Relaxed point defects in ZrTiO4 (P21212)

Each is one defect in a periodic cell, named by the atoms that it adds and removes. Nearby atoms may have rearranged, and its site needn't be the most stable one. Unless it was free, the lattice is the bulk crystal's, which may come from another functional.

One interstitial Ni atom (NiO64Ti16Zr16, charge +1, atomic moments summing to 1 μB), loosely relaxed in r2SCAN:
97
Lattice="-9.4759 0 5.6482 -9.4759 0 -5.6482 0 -10.1929 5.6482" pbc="T T T"
O -10.616 -0.895 -3.565
Ti -9.538 -2.566 -3.272
Ti -7.34 -0.041 -2.48
O -10.72 -3.461 -2.129
O -12.973 -1.636 -2.115
O -8.271 -1.637 -2.106
O -10.842 -5.931 -0.865
O -12.888 -4.261 -0.869
O -8.121 -4.244 -0.864
O -10.811 -0.818 -0.866
O -15.58 -0.826 -0.842
O -6.023 -0.779 -0.821
Zr -11.857 -2.544 -0.45
Zr -7.065 -2.536 -0.444
Zr -9.495 -10.169 0.409
Zr -14.229 -5.102 0.378
Zr -9.48 -5.085 0.369
Zr -4.737 -5.081 0.39
Zr -9.464 -0.011 0.415
O -10.547 -8.459 0.822
O -13.198 -6.804 0.845
O -8.47 -6.815 0.812
O -15.253 -3.367 0.825
O -10.498 -3.365 0.815
O -5.76 -3.37 0.846
O -17.913 -1.682 0.845
O -13.202 -1.713 0.819
O -8.416 -1.725 0.823
O -3.694 -1.744 0.852
O -8.397 -9.259 2.054
O -15.347 -5.967 2.091
O -10.609 -5.978 2.076
O -5.873 -5.991 2.07
O -17.839 -4.17 2.077
O -13.087 -4.183 2.07
O -8.354 -4.203 2.075
O -3.612 -4.207 2.092
O -10.566 -0.926 2.057
O -15.359 -0.843 2.132
O -13.079 -9.246 2.152
O -5.876 -0.933 2.151
Ti -14.25 -7.565 2.448
Ti -9.526 -7.571 2.39
Ti -4.767 -7.559 2.353
Ti -14.184 -2.642 2.351
Ti -9.441 -2.602 2.395
Ti -4.711 -2.611 2.453
Ti -11.816 -10.18 3.235
Ti -16.597 -5.061 3.208
Ti -11.833 -5.085 3.223
Ti -7.128 -5.1 3.211
Ti -2.369 -5.124 3.207
Ni -4.748 -10.186 3.533
O -5.964 -8.567 3.499
O -15.464 -8.539 3.53
O -10.715 -8.531 3.527
O -17.711 -6.705 3.516
O -12.976 -6.706 3.546
O -8.238 -6.743 3.507
O -3.508 -6.744 3.526
O -5.983 -3.471 3.545
O -15.453 -3.431 3.522
O -10.724 -3.44 3.511
O -13.003 -1.604 3.496
O -8.251 -1.648 3.526
O -8.158 -9.373 4.746
O -17.627 -9.356 4.776
O -12.858 -9.356 4.807
O -3.454 -9.405 4.822
O -15.551 -5.907 4.775
O -10.811 -5.9 4.776
O -6.085 -5.936 4.764
O -8.155 -4.277 4.775
O -12.881 -4.243 4.766
O -10.8 -0.818 4.751
Zr -7.095 -7.658 5.175
Zr -16.586 -7.624 5.186
Zr -11.826 -7.635 5.199
Zr -2.418 -7.644 5.203
Zr -11.867 -2.526 5.182
Zr -7.139 -2.547 5.199
Zr -14.226 -10.182 6.021
Zr -9.476 -5.095 6.073
Zr -4.74 -10.185 6.321
O -15.238 -8.453 6.454
O -10.52 -8.493 6.495
O -5.784 -8.434 6.496
O -13.18 -6.81 6.475
O -8.443 -6.828 6.45
O -10.513 -3.347 6.462
O -8.341 -9.291 7.727
O -10.608 -6.006 7.725
O -13.091 -9.31 7.783
Ti -9.442 -7.624 8.03
Ti -11.633 -10.153 8.829
Ti -7.145 -10.189 8.88
O -10.691 -8.545 9.197

One interstitial Ni atom (NiO64Ti16Zr16, charge +3, atomic moments summing to 1 μB), loosely relaxed in r2SCAN:
97
Lattice="-9.4759 0 5.6482 -9.4759 0 -5.6482 0 -10.1929 5.6482" pbc="T T T"
O -10.605 -0.9 -3.525
Ti -9.527 -2.538 -3.25
Ti -11.906 -0.081 -2.399
Ti -7.184 -0.144 -2.364
O -10.718 -3.431 -2.086
O -12.972 -1.671 -2.085
O -8.253 -1.66 -2.073
O -8.112 -4.273 -0.856
O -15.579 -0.829 -0.856
O -6.085 -0.812 -0.853
O -10.761 -5.922 -0.833
O -12.848 -4.272 -0.829
O -10.842 -0.83 -0.828
Zr -11.846 -2.551 -0.354
Zr -7.099 -2.563 -0.38
Zr -9.454 -10.182 0.431
Zr -14.218 -5.094 0.431
Zr -9.411 -5.117 0.437
Zr -4.761 -5.113 0.431
Zr -9.473 -0.008 0.431
Zr -4.708 -0.01 0.434
O -10.461 -3.416 0.847
O -13.228 -1.684 0.848
O -10.508 -8.456 0.874
O -8.3 -6.9 0.85
O -13.168 -6.815 0.857
O -15.247 -3.375 0.866
O -5.76 -3.402 0.874
O -17.928 -1.698 0.876
O -8.442 -1.725 0.869
O -3.692 -1.749 0.861
O -13.069 -9.303 2.102
O -8.345 -9.273 2.14
Ni -7.108 -7.646 2.119
O -15.342 -6.007 2.094
O -10.613 -6.019 2.088
O -5.869 -6.02 2.14
O -17.831 -4.155 2.083
O -13.076 -4.164 2.11
O -8.326 -4.204 2.113
O -3.608 -4.201 2.122
O -15.364 -0.897 2.114
O -10.614 -0.937 2.111
O -5.859 -0.946 2.084
Ti -14.169 -7.646 2.392
Ti -9.741 -7.646 2.447
Ti -4.474 -7.647 2.447
Ti -9.474 -2.587 2.421
Ti -4.686 -2.562 2.398
Ti -14.218 -2.513 2.419
Ti -11.892 -5.076 3.241
Ti -16.55 -5.009 3.169
Ti -2.308 -5.019 3.249
Ti -7.141 -0.092 3.17
Ti -11.799 -0.025 3.242
Ti -7.031 -4.957 3.285
O -6.037 -8.449 3.413
O -8.178 -6.844 3.414
O -15.428 -8.603 3.471
O -17.739 -6.691 3.471
O -12.972 -6.742 3.542
O -10.719 -3.474 3.549
O -15.452 -3.423 3.545
O -8.239 -1.678 3.546
O -12.972 -1.628 3.549
O -10.77 -8.594 3.584
O -3.445 -6.7 3.584
O -5.961 -3.441 3.574
O -17.636 -9.397 4.759
O -12.929 -9.373 4.815
O -8.126 -9.368 4.811
O -3.436 -9.324 4.766
O -10.779 -5.97 4.766
O -15.531 -5.898 4.759
O -6.089 -5.926 4.811
O -12.861 -4.304 4.809
O -8.129 -4.29 4.795
O -10.829 -0.798 4.81
Zr -16.584 -7.647 4.876
Zr -11.853 -7.666 5.214
Zr -2.363 -7.627 5.214
Zr -11.846 -2.55 5.191
Zr -7.108 -7.647 5.281
Zr -7.117 -2.538 5.268
Zr -14.28 -10.176 6.085
Zr -9.507 -5.092 6.083
O -10.521 -8.478 6.504
O -5.734 -8.48 6.462
O -15.392 -8.393 6.498
O -13.182 -6.837 6.523
O -8.48 -6.814 6.463
O -10.52 -3.351 6.509
O -13.078 -9.274 7.736
O -8.348 -9.288 7.742
O -10.622 -5.991 7.75
Ti -9.521 -7.648 8.04
O -10.718 -8.553 9.19

One interstitial Ni atom (NiO128Ti32Zr32), loosely relaxed in r2SCAN:
193
Lattice="9.4759 10.1929 0 9.4759 -10.1929 0 9.4759 0 -11.2964" pbc="T T T"
Zr 14.223 -5.107 -10.867
Zr 18.95 -5.095 -10.877
Zr 9.464 0.008 -10.867
Zr 14.214 0 -10.939
Zr 18.962 -0.004 -10.867
Zr 23.69 -0.001 -10.859
Zr 14.199 5.12 -10.88
Zr 18.955 5.092 -10.858
O 17.911 -8.459 -10.46
O 15.244 -6.835 -10.452
O 19.978 -6.818 -10.46
O 13.179 -3.402 -10.464
O 17.924 -3.369 -10.457
O 22.658 -3.351 -10.454
O 10.49 -1.724 -10.451
O 15.232 -1.715 -10.46
O 19.992 -1.73 -10.457
O 24.722 -1.727 -10.452
O 13.213 1.738 -10.5
O 17.942 1.733 -10.459
O 22.66 1.728 -10.452
O 15.258 3.419 -10.469
O 17.914 6.816 -10.452
O 19.992 3.375 -10.45
O 12.978 -1.014 -9.252
O 15.502 0.952 -9.271
O 17.819 -5.992 -9.195
O 15.342 -4.197 -9.196
O 20.084 -4.199 -9.196
O 17.857 -0.931 -9.2
O 22.568 -0.901 -9.183
O 10.573 0.932 -9.212
O 20.084 0.901 -9.187
O 24.812 0.903 -9.184
O 13.084 4.22 -9.199
O 17.829 4.189 -9.184
O 22.566 4.191 -9.185
O 15.337 6.006 -9.188
O 20.075 6.004 -9.185
O 17.816 9.288 -9.187
Ti 18.933 -7.618 -8.877
Ti 18.971 -2.57 -8.873
Ti 14.186 -2.535 -8.898
Ti 23.69 -2.547 -8.868
Ti 18.963 2.549 -8.869
Ti 23.689 2.548 -8.867
Ti 14.235 2.594 -8.922
Ti 18.929 7.633 -8.878
Ni 14.035 0.237 -8.266
Ti 11.851 -5.092 -8.078
Ti 16.573 -5.085 -8.082
Ti 7.102 0.004 -8.077
Ti 16.677 -0.025 -8.067
Ti 21.324 -0.002 -8.076
Ti 11.844 5.098 -8.075
Ti 16.577 5.093 -8.081
Ti 11.681 -0.008 -8.031
O 15.455 -6.737 -7.764
O 12.967 -3.456 -7.756
O 17.719 -3.458 -7.763
O 20.202 -1.648 -7.768
O 8.226 1.65 -7.771
O 22.447 1.643 -7.761
O 10.71 3.461 -7.761
O 15.468 3.455 -7.76
O 20.201 3.453 -7.763
O 12.97 6.742 -7.763
O 17.698 6.737 -7.762
O 15.455 8.551 -7.759
O 10.665 -1.668 -7.724
O 15.501 -1.672 -7.749
O 17.746 1.645 -7.737
O 12.93 1.723 -7.744
O 15.55 -9.367 -6.5
O 12.879 -5.919 -6.497
O 17.615 -5.921 -6.5
O 10.815 -4.288 -6.49
O 15.557 -4.278 -6.494
O 20.283 -4.266 -6.499
O 8.125 -0.816 -6.488
O 12.863 -0.824 -6.46
O 17.646 -0.83 -6.492
O 22.353 -0.824 -6.499
O 10.77 0.831 -6.482
O 15.549 0.81 -6.482
O 20.299 0.818 -6.491
O 12.862 4.29 -6.484
O 17.607 4.278 -6.492
O 15.547 5.918 -6.498
Zr 16.584 -7.642 -6.091
Zr 11.845 -2.566 -6.072
Zr 16.576 -2.547 -6.089
Zr 21.32 -2.546 -6.085
Zr 16.58 2.549 -6.088
Zr 11.837 2.564 -6.073
Zr 21.321 2.551 -6.087
Zr 16.576 7.643 -6.084
Zr 9.47 -5.099 -5.217
Zr 14.218 -5.103 -5.22
Zr 4.737 0.002 -5.222
Zr 9.451 -0.012 -5.187
Zr 18.965 0.009 -5.202
Zr 9.467 5.104 -5.223
Zr 14.214 5.101 -5.215
Zr 14.213 -0.005 -5.149
O 13.184 -8.464 -4.806
O 10.501 -6.826 -4.806
O 15.245 -6.827 -4.805
O 8.445 -3.367 -4.804
O 13.187 -3.377 -4.796
O 17.925 -3.363 -4.803
O 5.767 -1.725 -4.802
O 10.507 -1.73 -4.794
O 15.251 -1.735 -4.792
O 19.986 -1.723 -4.799
O 8.439 1.729 -4.798
O 13.172 1.728 -4.797
O 17.916 1.729 -4.799
O 10.495 3.378 -4.795
O 15.238 3.367 -4.804
O 13.183 6.827 -4.803
O 13.09 -6.004 -3.541
O 10.603 -4.192 -3.54
O 15.343 -4.196 -3.54
O 8.348 -0.912 -3.53
O 13.088 -0.913 -3.52
O 17.825 -0.902 -3.536
O 5.866 0.905 -3.549
O 10.6 0.908 -3.535
O 15.337 0.912 -3.525
O 20.075 0.912 -3.536
O 8.347 4.196 -3.538
O 13.084 4.196 -3.538
O 17.821 4.195 -3.537
O 10.601 6.002 -3.538
O 15.337 6.005 -3.538
O 13.083 9.288 -3.549
Ti 14.216 -7.647 -3.223
Ti 9.48 -2.557 -3.221
Ti 14.222 -2.563 -3.217
Ti 18.95 -2.551 -3.224
Ti 9.473 2.556 -3.221
Ti 14.206 2.563 -3.22
Ti 18.943 2.554 -3.227
Ti 14.208 7.648 -3.222
Ti 7.103 -5.089 -2.428
Ti 11.846 -5.101 -2.433
Ti 2.364 -0.006 -2.439
Ti 7.103 0.006 -2.434
Ti 11.84 0.006 -2.422
Ti 16.587 -0.002 -2.424
Ti 7.109 5.095 -2.429
Ti 11.841 5.103 -2.427
O 10.716 -6.74 -2.118
O 8.231 -3.45 -2.11
O 12.976 -3.461 -2.11
O 5.974 -1.635 -2.109
O 10.714 -1.639 -2.112
O 15.456 -1.645 -2.112
O 3.493 1.636 -2.12
O 8.234 1.647 -2.113
O 12.97 1.647 -2.113
O 17.709 1.642 -2.115
O 5.983 3.454 -2.117
O 10.716 3.457 -2.11
O 15.449 3.461 -2.112
O 8.233 6.739 -2.113
O 12.966 6.743 -2.117
O 10.714 8.547 -2.113
O 8.132 -5.916 -0.854
O 12.869 -5.917 -0.855
O 6.077 -4.271 -0.851
O 10.814 -4.274 -0.857
O 15.55 -4.268 -0.857
O 3.398 -0.837 -0.883
O 17.608 -0.822 -0.852
O 6.074 0.841 -0.887
O 10.819 0.825 -0.851
O 12.877 4.275 -0.853
O 10.816 -9.381 -0.849
O 8.128 -0.811 -0.842
O 12.873 -0.816 -0.845
O 15.552 0.818 -0.846
O 8.139 4.277 -0.848
O 10.812 5.919 -0.846
Zr 11.835 -7.646 -0.445
Zr 7.107 -2.545 -0.433
Zr 11.843 -2.545 -0.444
Zr 16.58 -2.548 -0.437
Zr 16.579 2.548 -0.443
Zr 7.116 2.553 -0.431
Zr 11.849 2.552 -0.435
Zr 11.836 7.641 -0.425

One interstitial H atom (HO64Ti16Zr16, charge -1), loosely relaxed in r2SCAN:
97
Lattice="-9.4759 0 5.6482 -9.4759 0 -5.6482 0 -10.1929 5.6482" pbc="T T T"
O -10.638 -0.928 -3.543
Ti -9.5 -2.527 -3.237
Ti -7.073 -0.007 -2.56
O -8.224 -1.661 -2.153
O -10.718 -3.459 -2.129
O -12.983 -1.676 -2.122
O -10.813 -5.914 -0.857
O -12.868 -4.276 -0.864
O -8.145 -4.27 -0.866
O -10.799 -0.838 -0.856
O -6.074 -0.8 -0.87
O -15.56 -0.84 -0.82
Zr -7.106 -2.529 -0.485
Zr -11.858 -2.534 -0.437
Zr -14.203 -5.139 0.392
Zr -9.476 -5.095 0.421
Zr -4.742 -5.071 0.398
Zr -9.458 -0.003 0.407
Zr -4.751 -0.009 0.429
Zr -9.496 -10.177 0.454
Zr -14.386 -0.023 0.626
O -10.546 -8.442 0.832
O -13.19 -6.863 0.834
O -8.447 -6.828 0.836
O -15.222 -3.421 0.828
O -10.499 -3.361 0.829
O -5.772 -3.349 0.824
O -17.906 -1.699 0.846
O -13.177 -1.743 0.847
O -8.434 -1.731 0.828
O -3.709 -1.728 0.831
H -6.718 -9.776 1.475
O -13.123 -9.304 2.122
O -15.343 -6.014 2.086
O -10.629 -5.981 2.088
O -5.863 -5.951 2.095
O -13.041 -4.282 2.069
O -17.815 -4.197 2.078
O -8.352 -4.194 2.1
O -3.611 -4.164 2.102
O -10.595 -0.906 2.104
O -5.874 -0.901 2.116
O -8.572 -9.265 2.19
O -15.191 -1.134 2.253
Ti -9.516 -7.668 2.427
Ti -14.233 -7.644 2.409
Ti -4.73 -7.568 2.378
Ti -14.111 -2.649 2.425
Ti -9.479 -2.551 2.413
Ti -4.745 -2.557 2.418
Ti -16.572 -5.067 3.192
Ti -11.817 -5.14 3.241
Ti -7.128 -5.1 3.216
Ti -2.363 -5.082 3.205
Ti -11.843 -0.015 3.214
Ti -7.111 -0.014 3.233
Ti -11.906 -10.187 3.267
O -6.002 -8.526 3.422
O -15.487 -8.556 3.494
O -10.818 -8.551 3.548
O -17.708 -6.748 3.515
O -8.257 -6.729 3.516
O -3.502 -6.709 3.544
O -15.431 -3.51 3.541
O -10.695 -3.473 3.533
O -5.99 -3.452 3.533
O -12.893 -1.673 3.526
O -8.235 -1.659 3.538
O -13.009 -6.761 3.555
O -17.607 -9.372 4.831
O -8.14 -9.384 4.757
O -3.407 -9.383 4.793
O -10.84 -5.967 4.806
O -15.557 -5.892 4.776
O -6.08 -5.94 4.77
O -8.144 -4.293 4.797
O -12.878 -4.243 4.781
O -10.809 -0.807 4.796
O -12.927 -9.458 4.858
Zr -11.928 -7.715 5.238
Zr -7.119 -7.672 5.156
Zr -16.587 -7.613 5.168
Zr -2.382 -7.642 5.173
Zr -7.109 -2.579 5.222
Zr -11.829 -2.541 5.219
Zr -9.488 -5.133 6.07
O -15.032 -8.215 6.321
O -10.51 -8.478 6.483
O -5.781 -8.468 6.451
O -8.44 -6.853 6.466
O -10.487 -3.385 6.473
O -13.069 -6.685 6.552
O -13.103 -9.268 7.775
O -8.357 -9.309 7.761
O -10.574 -5.998 7.769
Ti -9.471 -7.655 8.06
O -10.717 -8.549 9.173

One interstitial H atom (HO128Ti32Zr32, charge +1), loosely relaxed in r2SCAN:
193
Lattice="9.4759 10.1929 0 9.4759 -10.1929 0 9.4759 0 -11.2964" pbc="T T T"
Zr 14.215 -5.106 -10.867
Zr 18.969 -5.075 -10.892
Zr 9.459 -0.023 -10.905
Zr 18.95 0.001 -10.86
Zr 23.697 0.003 -10.859
Zr 18.951 5.096 -10.858
Zr 14.2 0.016 -10.848
Zr 14.212 5.092 -10.843
O 19.975 -6.827 -10.472
O 17.921 -3.368 -10.454
O 15.222 -1.719 -10.458
O 24.726 -1.727 -10.45
O 15.189 3.317 -10.465
O 17.941 -8.48 -10.442
O 15.253 -6.825 -10.448
O 13.184 -3.378 -10.443
O 22.662 -3.37 -10.449
O 10.513 -1.723 -10.449
O 19.98 -1.727 -10.45
O 13.041 1.695 -10.41
O 17.917 1.726 -10.448
O 22.666 1.73 -10.448
O 19.978 3.37 -10.45
O 17.928 6.835 -10.447
H 11.562 1.328 -9.65
O 17.825 -5.987 -9.193
O 15.34 -4.192 -9.183
O 20.076 -4.194 -9.19
O 13.1 -0.916 -9.152
O 17.819 -0.907 -9.185
O 22.568 -0.906 -9.184
O 10.749 0.935 -9.223
O 15.319 0.906 -9.182
O 20.076 0.905 -9.182
O 24.826 0.906 -9.182
O 13.085 4.188 -9.174
O 17.817 4.192 -9.185
O 22.569 4.187 -9.186
O 15.345 5.997 -9.186
O 20.08 6.005 -9.182
O 17.869 9.314 -9.178
Ti 18.882 -7.537 -8.877
Ti 14.217 -2.565 -8.866
Ti 18.952 -2.545 -8.873
Ti 23.688 -2.542 -8.872
Ti 18.95 2.546 -8.87
Ti 23.691 2.545 -8.87
Ti 18.957 7.646 -8.879
Ti 14.205 2.558 -8.848
Ti 11.852 -5.104 -8.082
Ti 7.114 -0.001 -8.076
Ti 16.578 0.001 -8.078
Ti 21.322 0.001 -8.075
Ti 11.842 5.107 -8.069
Ti 16.592 5.107 -8.071
Ti 16.559 -5.074 -8.047
Ti 11.943 -0.122 -7.905
O 15.463 -6.733 -7.761
O 17.708 -3.452 -7.761
O 15.46 -1.65 -7.765
O 20.195 -1.644 -7.763
O 17.699 1.643 -7.763
O 22.451 1.642 -7.762
O 8.259 1.652 -7.773
O 20.2 3.448 -7.769
O 10.718 3.455 -7.766
O 15.448 3.451 -7.761
O 12.974 6.741 -7.762
O 17.714 6.746 -7.767
O 15.471 8.554 -7.772
O 12.968 -3.46 -7.747
O 10.742 -1.66 -7.732
O 12.986 1.609 -7.73
O 15.566 -9.371 -6.5
O 12.88 -5.917 -6.495
O 17.622 -5.918 -6.499
O 10.801 -4.306 -6.491
O 15.561 -4.273 -6.498
O 20.294 -4.278 -6.494
O 8.143 -0.817 -6.495
O 17.615 -0.815 -6.497
O 22.354 -0.822 -6.497
O 10.825 0.801 -6.479
O 15.549 0.809 -6.487
O 20.294 0.82 -6.495
O 12.875 4.272 -6.492
O 17.607 4.27 -6.497
O 15.558 5.92 -6.495
O 12.897 -0.88 -6.441
Zr 16.594 -7.646 -6.086
Zr 16.592 -2.536 -6.083
Zr 21.324 -2.545 -6.083
Zr 16.578 2.542 -6.084
Zr 21.321 2.55 -6.086
Zr 11.84 2.551 -6.087
Zr 16.584 7.65 -6.083
Zr 11.82 -2.625 -6.029
Zr 9.451 -5.108 -5.199
Zr 14.227 -5.112 -5.212
Zr 4.741 0.002 -5.22
Zr 9.471 -0.002 -5.199
Zr 14.242 0.019 -5.158
Zr 18.961 -0.001 -5.214
Zr 9.481 5.095 -5.207
Zr 14.218 5.098 -5.217
O 13.191 -8.461 -4.809
O 10.498 -6.831 -4.81
O 15.259 -6.83 -4.804
O 8.444 -3.364 -4.8
O 13.196 -3.39 -4.786
O 17.924 -3.369 -4.803
O 5.767 -1.727 -4.807
O 10.508 -1.724 -4.791
O 15.249 -1.732 -4.795
O 19.982 -1.73 -4.801
O 8.448 1.728 -4.799
O 13.172 1.727 -4.794
O 17.919 1.724 -4.799
O 10.506 3.366 -4.8
O 15.238 3.364 -4.803
O 13.185 6.823 -4.803
O 10.614 -4.176 -3.559
O 13.096 -6.001 -3.544
O 15.349 -4.199 -3.534
O 8.348 -0.907 -3.53
O 13.094 -0.91 -3.524
O 17.824 -0.906 -3.538
O 5.865 0.901 -3.536
O 10.599 0.905 -3.527
O 15.34 0.907 -3.529
O 20.079 0.905 -3.534
O 8.354 4.189 -3.534
O 13.09 4.196 -3.532
O 17.82 4.188 -3.534
O 10.601 6.003 -3.532
O 15.339 5.999 -3.533
O 13.089 9.29 -3.538
Ti 14.226 -7.653 -3.229
Ti 14.229 -2.551 -3.219
Ti 18.946 -2.552 -3.221
Ti 9.469 -2.543 -3.212
Ti 9.476 2.547 -3.215
Ti 18.944 2.544 -3.234
Ti 14.201 2.569 -3.214
Ti 14.212 7.645 -3.225
Ti 11.866 -5.059 -2.454
Ti 7.101 -5.093 -2.418
Ti 2.365 -0.017 -2.425
Ti 7.103 -0.004 -2.421
Ti 11.845 0.002 -2.423
Ti 16.589 -0.001 -2.424
Ti 7.111 5.087 -2.427
Ti 11.842 5.099 -2.422
O 10.716 -6.714 -2.139
O 8.236 -3.456 -2.106
O 12.976 -3.441 -2.114
O 5.982 -1.647 -2.117
O 10.719 -1.64 -2.108
O 15.461 -1.645 -2.108
O 3.5 1.645 -2.118
O 8.226 1.642 -2.107
O 12.972 1.646 -2.108
O 17.715 1.637 -2.107
O 5.986 3.445 -2.118
O 10.719 3.453 -2.11
O 15.457 3.452 -2.104
O 8.232 6.733 -2.111
O 12.97 6.742 -2.111
O 10.717 8.551 -2.108
O 12.887 -5.889 -0.864
O 10.824 -4.262 -0.866
O 17.615 -0.842 -0.861
O 10.81 -9.362 -0.847
O 8.141 -5.92 -0.844
O 6.078 -4.276 -0.843
O 15.548 -4.291 -0.84
O 3.392 -0.818 -0.837
O 8.13 -0.818 -0.842
O 12.879 -0.813 -0.841
O 6.06 0.818 -0.839
O 10.816 0.819 -0.842
O 15.569 0.816 -0.839
O 8.131 4.274 -0.836
O 12.874 4.274 -0.846
O 10.815 5.916 -0.843
Zr 11.834 -7.601 -0.531
Zr 16.57 -2.569 -0.437
Zr 7.097 -2.542 -0.428
Zr 11.851 -2.534 -0.43
Zr 7.105 2.543 -0.435
Zr 11.843 2.546 -0.43
Zr 16.593 2.547 -0.429
Zr 11.853 7.639 -0.431

One interstitial Al atom (AlO64Ti16Zr16, charge +3), loosely relaxed in r2SCAN:
97
Lattice="-9.4759 0 5.6482 -9.4759 0 -5.6482 0 -10.1929 5.6482" pbc="T T T"
O -10.609 -0.893 -3.533
Ti -9.537 -2.551 -3.264
Ti -11.915 -0.092 -2.411
Ti -7.182 -0.15 -2.358
O -10.738 -3.44 -2.107
O -12.985 -1.681 -2.106
O -8.266 -1.656 -2.089
O -10.776 -5.929 -0.855
O -8.124 -4.273 -0.882
O -15.599 -0.848 -0.882
O -6.09 -0.826 -0.87
O -12.865 -4.278 -0.841
O -10.862 -0.842 -0.841
Zr -11.865 -2.562 -0.36
Zr -7.108 -2.575 -0.389
Zr -9.459 -10.164 0.434
Zr -9.406 -5.151 0.406
Zr -14.232 -5.1 0.417
Zr -4.792 -5.148 0.432
Zr -9.495 -0.02 0.417
Zr -4.717 -0.013 0.418
O -8.285 -6.91 0.813
O -13.18 -6.821 0.845
O -10.465 -3.428 0.823
O -3.713 -1.764 0.844
O -13.257 -1.689 0.825
O -10.515 -8.449 0.891
O -15.27 -3.388 0.852
O -5.785 -3.434 0.868
O -17.934 -1.682 0.872
O -8.452 -1.73 0.854
O -13.077 -9.312 2.081
O -8.27 -9.185 2.109
Al -7.125 -7.657 2.069
O -5.98 -6.129 2.107
O -15.357 -6.013 2.076
O -10.636 -6.007 2.068
O -17.847 -4.153 2.057
O -13.092 -4.168 2.094
O -8.349 -4.22 2.092
O -3.639 -4.226 2.117
O -10.63 -0.952 2.095
O -5.879 -0.962 2.055
O -15.375 -0.9 2.095
Ti -14.18 -7.663 2.365
Ti -9.497 -2.622 2.396
Ti -4.699 -2.58 2.384
Ti -14.228 -2.493 2.393
Ti -4.478 -7.702 2.476
Ti -9.771 -7.605 2.479
Ti -16.547 -4.993 3.144
Ti -7.169 -0.13 3.145
Ti -11.931 -5.081 3.234
Ti -2.321 -5.036 3.242
Ti -11.792 -0.034 3.237
Ti -7.067 -4.965 3.29
O -15.435 -8.627 3.438
O -6.06 -8.45 3.394
O -8.188 -6.862 3.393
O -17.767 -6.689 3.438
O -12.994 -6.755 3.531
O -10.744 -3.487 3.539
O -15.467 -3.42 3.522
O -8.255 -1.702 3.523
O -12.981 -1.633 3.538
O -10.784 -8.603 3.588
O -3.465 -6.711 3.587
O -5.982 -3.463 3.557
O -17.657 -9.413 4.732
O -10.802 -5.992 4.748
O -15.546 -5.902 4.73
O -12.947 -9.38 4.795
O -8.141 -9.386 4.796
O -3.44 -9.324 4.753
Zr -16.603 -7.659 4.8
O -6.107 -5.928 4.793
O -12.885 -4.323 4.812
O -8.156 -4.294 4.778
O -10.833 -0.798 4.811
Zr -11.884 -7.676 5.215
Zr -7.125 -7.655 5.248
Zr -2.366 -7.634 5.215
Zr -11.862 -2.556 5.174
Zr -7.139 -2.546 5.26
Zr -14.318 -10.161 6.053
Zr -9.53 -5.113 6.064
O -5.747 -8.487 6.438
O -8.498 -6.827 6.44
O -10.544 -8.491 6.492
O -15.439 -8.403 6.46
O -13.21 -6.86 6.537
O -10.529 -3.355 6.49
O -13.089 -9.304 7.718
O -8.367 -9.298 7.724
O -10.648 -5.998 7.726
Ti -9.533 -7.661 8.013
O -10.731 -8.558 9.18

One interstitial Cu atom (CuO64Ti16Zr16, charge +3, atomic moments summing to 1.9 μB), loosely relaxed in r2SCAN:
97
Lattice="-9.4759 0 5.6482 -9.4759 0 -5.6482 0 -10.1929 5.6482" pbc="T T T"
O -10.593 -0.881 -3.512
Ti -9.516 -2.535 -3.239
Ti -11.902 -0.069 -2.395
Ti -7.145 -0.14 -2.334
O -10.72 -3.428 -2.085
O -12.977 -1.661 -2.084
O -8.243 -1.643 -2.067
O -8.12 -4.257 -0.857
O -15.574 -0.83 -0.856
O -10.777 -5.914 -0.834
O -12.856 -4.267 -0.824
O -10.841 -0.824 -0.824
O -6.073 -0.818 -0.842
Zr -7.1 -2.561 -0.366
Zr -11.848 -2.546 -0.361
Zr -9.461 -10.164 0.444
Zr -14.222 -5.085 0.436
Zr -9.426 -5.103 0.427
Zr -4.759 -5.116 0.442
Zr -9.474 -0.003 0.436
Zr -4.703 -0.001 0.45
O -8.354 -6.877 0.817
O -10.516 -8.451 0.901
O -13.176 -6.81 0.868
O -15.252 -3.37 0.875
O -10.472 -3.394 0.857
O -5.768 -3.411 0.888
O -17.923 -1.674 0.892
O -13.22 -1.693 0.859
O -8.441 -1.717 0.877
O -3.698 -1.747 0.874
O -13.07 -9.295 2.109
Cu -7.11 -7.638 2.112
O -15.344 -6 2.105
O -10.636 -5.996 2.091
O -13.086 -4.163 2.125
O -8.341 -4.198 2.116
O -3.627 -4.206 2.137
O -17.831 -4.142 2.088
O -15.354 -0.888 2.118
O -10.61 -0.924 2.123
O -5.865 -0.945 2.088
O -8.304 -9.214 2.152
O -5.917 -6.062 2.15
Ti -14.181 -7.64 2.402
Ti -9.484 -2.581 2.43
Ti -4.7 -2.561 2.411
Ti -14.207 -2.508 2.431
Ti -4.47 -7.68 2.466
Ti -9.75 -7.604 2.471
Ti -16.548 -4.999 3.178
Ti -7.144 -0.092 3.177
Ti -11.907 -5.073 3.258
Ti -2.317 -5.022 3.256
Ti -7.074 -4.95 3.313
Ti -11.781 -0.013 3.26
O -15.435 -8.597 3.475
O -5.996 -8.477 3.468
O -8.225 -6.802 3.469
O -17.737 -6.686 3.477
O -10.769 -8.579 3.594
O -12.982 -6.736 3.559
O -3.451 -6.704 3.593
O -10.728 -3.467 3.56
O -15.452 -3.418 3.553
O -5.976 -3.447 3.581
O -8.242 -1.672 3.553
O -12.967 -1.623 3.562
O -17.633 -9.395 4.771
O -12.92 -9.369 4.816
O -8.12 -9.366 4.822
O -3.424 -9.323 4.782
O -10.792 -5.962 4.779
O -15.539 -5.886 4.769
O -6.101 -5.915 4.822
O -12.873 -4.295 4.827
O -8.146 -4.269 4.807
O -10.819 -0.796 4.825
Zr -16.585 -7.644 4.891
Zr -11.859 -7.662 5.233
Zr -2.362 -7.621 5.233
Zr -11.85 -2.544 5.205
Zr -7.111 -7.641 5.291
Zr -7.121 -2.524 5.283
Zr -14.27 -10.182 6.077
Zr -9.518 -5.092 6.097
O -10.517 -8.471 6.514
O -5.739 -8.476 6.477
O -15.338 -8.401 6.467
O -13.177 -6.827 6.549
O -8.478 -6.804 6.481
O -10.516 -3.34 6.518
O -13.059 -9.284 7.74
O -8.35 -9.281 7.753
O -10.625 -5.986 7.757
Ti -9.51 -7.643 8.05
O -10.713 -8.547 9.207
